Relaxed surfaces of SbVO5 (P212121)

Miller indices refer to the conventional cell with roughly a = 11.7 Å, b = 5.3 Å, c = 6.7 Å. A slab's termination, or an adsorbate's site, needn't be the most stable one. Unless it was free, the lattice is the bulk crystal's, which may come from another functional.

A (100) slab (40 O, 8 Sb and 8 V atoms), relaxed in r2SCAN+U with the first 32 atoms held:
56
Lattice="5.3601 6.8004 0 -5.3601 6.8004 0 0 0 27.3841" pbc="T T F"
O -3.018 5.39 9.258
O 2.342 5.39 9.258
O -0.338 4.811 9.772
O -0.338 11.611 9.772
Sb 1.364 4.043 10.185
Sb 1.364 10.843 10.185
O -1.338 7.282 10.487
O 4.022 7.282 10.487
O -2.386 3.027 10.762
O -2.386 9.827 10.762
O 0.347 2.605 11.126
O 0.347 9.405 11.126
V -1.222 1.946 11.342
V -1.222 8.746 11.342
O -3.876 5.054 11.883
O 1.484 5.054 11.883
O -1.484 8.455 13.001
O 3.876 8.455 13.001
V -4.138 5.346 13.542
V 1.222 5.346 13.542
O -0.347 6.005 13.757
O -0.347 12.805 13.757
O -2.974 6.427 14.122
O 2.386 6.427 14.122
O 1.338 3.882 14.397
O 1.338 10.682 14.397
Sb -1.364 7.443 14.698
Sb 3.997 7.443 14.698
O 0.338 1.411 15.112
O 0.338 8.211 15.112
O -2.342 8.79 15.625
O 3.018 8.79 15.625
O 1.222 1.797 6.155
O 1.223 8.596 6.155
V -3.915 8.177 7.649
O -2.295 7.402 7.73
O 3.066 7.402 7.73
V 1.446 8.177 7.65
O -5.096 6.932 8.105
O 0.266 6.932 8.106
O 1.336 2.829 8.639
O 1.337 9.63 8.639
Sb -1.32 6.223 8.903
Sb 4.039 6.223 8.903
Sb 1.32 2.823 15.981
Sb 1.321 9.623 15.98
O -1.333 6.229 16.244
O 4.028 6.23 16.245
O -0.264 3.53 16.782
O -0.264 10.331 16.779
O -3.066 4.003 17.152
O 2.296 4.003 17.151
V -1.446 4.777 17.234
V -1.444 11.578 17.234
O -1.225 5.197 18.729
O -1.222 11.997 18.729

A (100) slab with H2O added as an adsorbate (2 H, 41 O, 8 Sb and 8 V atoms), relaxed in r2SCAN+U with the first 16 atoms held:
59
Lattice="5.3601 6.8004 0 -5.3601 6.8004 0 0 0 27.3841" pbc="T T F"
O 1.222 1.797 6.155
O 1.223 8.596 6.155
V -3.915 8.177 7.65
O -2.295 7.402 7.73
O 3.066 7.402 7.73
V 1.446 8.177 7.65
O -5.096 6.932 8.105
O 0.266 6.932 8.107
O 1.336 2.829 8.639
O 1.337 9.63 8.639
Sb -1.32 6.223 8.903
Sb 4.039 6.223 8.903
O -3.018 5.39 9.259
O 2.342 5.39 9.259
O -0.338 4.811 9.772
O -0.338 11.611 9.772
Sb 1.366 4.009 10.163
Sb 1.37 10.801 10.186
O -1.336 7.372 10.472
O 4.051 7.355 10.514
O -2.384 3.04 10.93
O -2.394 9.902 10.897
O 0.327 2.682 11.255
O 0.323 9.472 11.265
V -1.238 8.789 11.431
V -1.205 1.969 11.474
O -3.867 5.114 11.83
O 1.447 5.216 11.75
O -1.562 8.376 13.037
O 3.966 8.418 13.152
V 1.234 5.37 13.421
V -4.07 5.256 13.522
O -0.32 5.963 13.757
O -0.304 12.659 13.832
O 1.456 3.781 14.07
O 2.404 6.406 14.066
O -2.934 6.33 14.158
O 1.496 10.547 14.258
Sb 4.051 7.268 14.76
Sb -1.355 7.386 14.775
O 0.325 8.269 14.986
O 0.368 1.22 15.345
O -2.434 8.687 15.692
Sb 1.282 2.85 15.756
O 2.927 8.622 15.776
Sb 1.135 9.665 16.043
O -0.408 3.681 16.155
O -0.492 10.685 16.196
O -1.174 6.409 16.434
O 3.799 6.385 16.464
H 2.969 8.206 16.663
O -3.128 4.242 16.849
O 2.101 4.011 17.045
V -1.455 4.772 17.063
V 3.739 4.756 17.175
H 0.459 7.949 17.655
O 1.081 8.689 17.709
O -1.069 4.782 18.586
O -1.193 11.631 18.682

A (100) slab with H2O added as an adsorbate (2 H, 41 O, 8 Sb and 8 V atoms), relaxed in r2SCAN+U with the first 16 atoms held:
59
Lattice="5.3601 6.8004 0 -5.3601 6.8004 0 0 0 27.3841" pbc="T T F"
O 1.222 1.797 6.155
O 1.223 8.596 6.155
V -3.915 8.177 7.65
O -2.295 7.402 7.73
O 3.066 7.402 7.73
V 1.446 8.177 7.65
O -5.096 6.932 8.105
O 0.266 6.932 8.107
O 1.336 2.829 8.639
O 1.337 9.63 8.639
Sb -1.32 6.223 8.903
Sb 4.039 6.223 8.903
O -3.018 5.39 9.259
O 2.342 5.39 9.259
O -0.338 4.811 9.772
O -0.338 11.611 9.772
Sb 1.371 4.004 10.181
Sb 1.366 10.805 10.169
O -1.329 7.379 10.488
O 4.032 7.371 10.482
O -2.405 3.08 10.929
O -2.411 9.871 10.98
O 0.313 2.685 11.263
O 0.314 9.494 11.264
V -1.231 1.98 11.449
V -1.22 8.771 11.482
O -3.888 5.204 11.77
O 1.428 5.216 11.77
O -1.395 8.342 13.125
O 3.874 8.364 13.078
V -4.116 5.306 13.443
V 1.246 5.291 13.457
O -0.327 12.682 13.773
O -0.311 5.894 13.852
O 1.511 3.698 14.031
O -2.947 6.292 14.148
O 2.417 6.306 14.132
O 1.431 10.495 14.056
Sb -1.356 7.295 14.85
Sb 4.006 7.302 14.771
O 0.376 1.26 15.111
O 0.377 8.006 15.334
O -2.416 8.63 15.721
O 2.951 8.597 15.729
Sb 1.295 2.793 15.773
Sb 1.319 9.597 15.759
O -0.414 3.766 15.875
O -0.322 10.445 16.306
O 4.129 6.318 16.447
O -1.383 6.269 16.508
O 2.185 4.173 16.785
O -3.113 3.988 16.947
V -1.42 4.587 16.999
V -1.49 11.494 17.086
H 0.155 1.293 17.694
O 0.764 2.048 17.765
H 0.295 2.769 18.251
O -0.784 4.322 18.445
O -1.235 11.565 18.638

A (100) slab with H2O added as an adsorbate (2 H, 41 O, 8 Sb and 8 V atoms), relaxed in r2SCAN+U with the first 16 atoms held:
59
Lattice="5.3601 6.8004 0 -5.3601 6.8004 0 0 0 27.3841" pbc="T T F"
O 1.222 1.797 6.155
O 1.223 8.596 6.155
V -3.915 8.177 7.65
O -2.295 7.402 7.73
O 3.066 7.402 7.73
V 1.446 8.177 7.65
O -5.096 6.932 8.105
O 0.266 6.932 8.107
O 1.336 2.829 8.639
O 1.337 9.63 8.639
Sb -1.32 6.223 8.903
Sb 4.039 6.223 8.903
O -3.018 5.39 9.259
O 2.342 5.39 9.259
O -0.338 4.811 9.772
O -0.338 11.611 9.772
Sb 1.366 4.007 10.162
Sb 1.372 10.803 10.186
O -1.342 7.377 10.469
O 4.035 7.364 10.506
O -2.398 9.903 10.921
O -2.396 3.061 10.964
O 0.327 2.682 11.249
O 0.323 9.472 11.258
V -1.233 8.787 11.431
V -1.207 1.971 11.479
O -3.925 5.146 11.828
O 1.429 5.214 11.752
O -1.511 8.355 13.043
O 4.013 8.402 13.145
V 1.225 5.347 13.423
V -4.136 5.307 13.511
O -0.346 5.909 13.784
O -0.339 12.724 13.856
O 2.374 6.408 14.036
O 1.49 3.758 14.067
O -2.964 6.335 14.163
O 1.401 10.578 14.24
Sb -1.358 7.346 14.766
Sb 3.974 7.314 14.834
O 0.346 8.168 15.055
O 0.329 1.19 15.464
O -2.42 8.682 15.634
Sb 1.283 2.815 15.744
O 2.946 8.642 15.743
Sb 1.287 9.581 15.941
O -0.373 3.754 16.086
O 3.773 6.182 16.398
O -1.232 6.403 16.47
O -0.352 10.427 16.505
O -3.089 4.098 16.963
O 2.123 3.895 17.09
V -1.43 4.735 17.07
V -1.588 11.427 17.217
H 0.31 7.68 17.569
O 1.053 8.294 17.727
H 1.849 7.743 17.799
O -0.96 4.739 18.573
O -1.317 11.683 18.746

A (100) slab (40 O, 8 Sb and 8 V atoms), relaxed in r2SCAN+U with the first 16 atoms held:
56
Lattice="5.3601 6.8004 0 -5.3601 6.8004 0 0 0 27.3841" pbc="T T F"
O 1.222 1.797 6.155
O 1.223 8.596 6.155
V -3.915 8.177 7.65
O -2.295 7.402 7.73
O 3.066 7.402 7.73
V 1.446 8.177 7.65
O -5.096 6.932 8.105
O 0.266 6.932 8.107
O 1.336 2.829 8.639
O 1.337 9.63 8.639
Sb -1.32 6.223 8.903
Sb 4.039 6.223 8.903
O -3.018 5.39 9.259
O 2.342 5.39 9.259
O -0.338 4.811 9.772
O -0.338 11.611 9.772
Sb 1.366 4.003 10.168
Sb 1.373 10.801 10.172
O 4.032 7.35 10.528
O -1.344 7.382 10.469
O -2.387 3.055 10.92
O -2.404 9.899 10.952
O 0.32 2.672 11.248
O 0.331 9.476 11.248
V -1.221 8.786 11.44
V -1.219 1.975 11.484
O -3.876 5.132 11.808
O 1.394 5.209 11.751
O -1.425 8.35 13.06
O 3.947 8.509 13.173
V 1.205 5.372 13.423
V -4.176 5.358 13.462
O -0.347 12.875 13.651
O -0.37 5.912 13.805
O 2.349 6.474 13.97
O 1.49 3.808 14.101
O -2.998 6.357 14.119
O 1.214 10.617 14.251
Sb -1.382 7.336 14.797
Sb 3.948 7.333 14.808
O 0.348 8.073 15.215
O 0.298 1.202 15.466
O -2.427 8.744 15.55
Sb 1.26 2.829 15.76
O 2.883 8.561 15.842
Sb 1.259 9.6 15.898
O -0.397 3.758 16.088
O 3.911 5.926 16.134
O -1.436 6.353 16.45
O -0.313 10.179 16.837
O -3.129 4.048 16.98
O 2.115 3.861 17.132
V -1.473 4.711 17.09
V -1.576 11.362 17.227
O -1.014 4.738 18.591
O 3.966 5.053 18.702

A (100) slab with NH3 added as an adsorbate (3 H, 1 N, 40 O, 8 Sb and 8 V atoms), relaxed in r2SCAN+U with the first 16 atoms held:
60
Lattice="5.3601 6.8004 0 -5.3601 6.8004 0 0 0 27.3841" pbc="T T F"
O 1.222 1.797 6.155
O 1.223 8.596 6.155
V -3.915 8.177 7.65
O -2.295 7.402 7.73
O 3.066 7.402 7.73
V 1.446 8.177 7.65
O -5.096 6.932 8.105
O 0.266 6.932 8.107
O 1.336 2.829 8.639
O 1.337 9.63 8.639
Sb -1.32 6.223 8.903
Sb 4.039 6.223 8.903
O -3.018 5.39 9.259
O 2.342 5.39 9.259
O -0.338 4.811 9.772
O -0.338 11.611 9.772
Sb 1.366 4.008 10.163
Sb 1.369 10.801 10.184
O -1.33 7.366 10.481
O 4.053 7.355 10.51
O -2.384 3.043 10.92
O -2.39 9.893 10.883
O 0.328 2.683 11.258
O 0.322 9.474 11.267
V -1.239 8.787 11.434
V -1.208 1.97 11.467
O -3.862 5.12 11.823
O 1.472 5.201 11.761
O -1.578 8.397 13.046
O 3.94 8.411 13.137
V 1.237 5.366 13.427
V -4.064 5.256 13.513
O -0.317 5.976 13.725
O -0.297 12.666 13.817
O 1.405 3.777 14.094
O -2.926 6.329 14.15
O 2.415 6.375 14.1
O 1.514 10.542 14.237
Sb 4.063 7.276 14.753
Sb -1.352 7.383 14.766
O 0.333 8.253 14.973
O 0.392 1.237 15.275
O 2.929 8.623 15.75
O -2.428 8.659 15.738
Sb 1.294 2.844 15.779
Sb 1.131 9.665 16.022
O -0.503 10.719 16.062
O -0.385 3.598 16.33
O -1.143 6.365 16.397
O 3.867 6.421 16.485
H 2.955 8.236 16.653
O -3.135 4.274 16.822
O 2.148 4.052 17.005
V -1.465 4.772 17.094
V -1.566 11.564 17.12
H 0.391 7.936 17.746
N 1.114 8.65 17.745
H 0.981 9.26 18.545
O -1.182 4.866 18.641
O -1.047 11.518 18.608

A (100) slab with NH3 added as an adsorbate (3 H, 1 N, 40 O, 8 Sb and 8 V atoms), relaxed in r2SCAN+U with the first 16 atoms held:
60
Lattice="5.3601 6.8004 0 -5.3601 6.8004 0 0 0 27.3841" pbc="T T F"
O 1.222 1.797 6.155
O 1.223 8.596 6.155
V -3.915 8.177 7.65
O -2.295 7.402 7.73
O 3.066 7.402 7.73
V 1.446 8.177 7.65
O -5.096 6.932 8.105
O 0.266 6.932 8.107
O 1.336 2.829 8.639
O 1.337 9.63 8.639
Sb -1.32 6.223 8.903
Sb 4.039 6.223 8.903
O -3.018 5.39 9.259
O 2.342 5.39 9.259
O -0.338 4.811 9.772
O -0.338 11.611 9.772
Sb 1.372 4.004 10.186
Sb 1.366 10.807 10.165
O -1.326 7.376 10.494
O 4.027 7.372 10.474
O -2.401 3.092 10.916
O -2.405 9.866 10.983
O 0.318 2.677 11.261
O 0.32 9.492 11.26
V -1.233 1.984 11.434
V -1.213 8.77 11.485
O -3.897 5.212 11.761
O 1.42 5.184 11.799
O -1.363 8.352 13.136
O 3.846 8.363 13.052
V -4.121 5.318 13.432
V 1.241 5.292 13.489
O -0.334 12.687 13.767
O -0.321 5.886 13.89
O 1.456 10.508 14.046
O 1.489 3.731 14.128
O -2.96 6.325 14.117
O 2.412 6.322 14.141
Sb 4.011 7.324 14.753
Sb -1.366 7.298 14.854
O 0.367 1.319 15.04
O 0.361 7.989 15.412
O -2.408 8.635 15.733
O 2.953 8.63 15.684
Sb 1.311 9.601 15.743
Sb 1.293 2.783 15.856
O -0.391 3.744 16.107
O -0.341 10.498 16.189
O 4.141 6.362 16.444
O -1.492 6.264 16.502
O 2.237 4.154 16.865
O 2.193 10.742 17.014
V -1.496 4.615 17.1
V -1.45 11.523 17.067
H 0.219 1.075 17.677
N 0.89 1.835 17.806
H -3.612 8.254 18.194
H 0.505 2.525 18.451
O -0.997 4.554 18.607
O -1.095 11.557 18.606
